Relaxed structures: Fm-3m Ag(100) on Im-3m Fe(100)

1 cell of Ag(100) on 1 of Fe(100), with [01-1] along [001]; the film is strained by −1.1% and −1.1% in the plane and +1.5% along its normal. The learned potential PET-MAD placed the film on the substrate, for up to three pairs of terminations. DFT then relaxed up to 6 Å on each side of the interface, with the rest of the substrate held and the rest of the film rigid, and the same atoms of each slab alone.

The interface (Ag6Fe9), relaxed in r2SCAN+rVV10:
15
Lattice="2.855 0 0 0 2.855 0 0 0 38.4" pbc="T T F"
Fe 0 0 7.393
Fe 1.427 1.427 8.821
Fe 0 0 10.248
Fe 1.427 1.427 11.676
Fe 0 0 13.103
Fe 1.429 1.427 14.523
Fe 0.003 2.854 15.96
Fe 1.434 1.426 17.389
Fe 0.013 2.852 18.776
Ag 1.432 1.423 20.648
Ag 0.001 2.84 22.721
Ag 1.424 1.425 24.804
Ag 0.006 2.847 26.881
Ag 1.432 1.418 28.962
Ag 0.003 2.847 31.003

The slab of Im-3m Fe(100) alone (Fe9), relaxed in r2SCAN+rVV10:
9
Lattice="2.855 0 0 0 2.855 0 0 0 25.6" pbc="T T F"
Fe 0 0 7.09
Fe 1.427 1.427 8.518
Fe 0 0 9.945
Fe 1.427 1.427 11.373
Fe 0 0 12.8
Fe 1.427 1.427 14.227
Fe 0 0 15.665
Fe 1.427 1.427 17.12
Fe 0 0 18.486

The strained slab of Fm-3m Ag(100) alone (Ag6), relaxed in r2SCAN+rVV10:
6
Lattice="2.855 0 0 0 2.855 0 0 0 24" pbc="T T F"
Ag 1.504 1.387 6.878
Ag 0.077 2.815 8.892
Ag 1.505 1.387 10.951
Ag 0.079 2.815 13.037
Ag 1.504 1.386 15.117
Ag 0.076 2.815 17.158
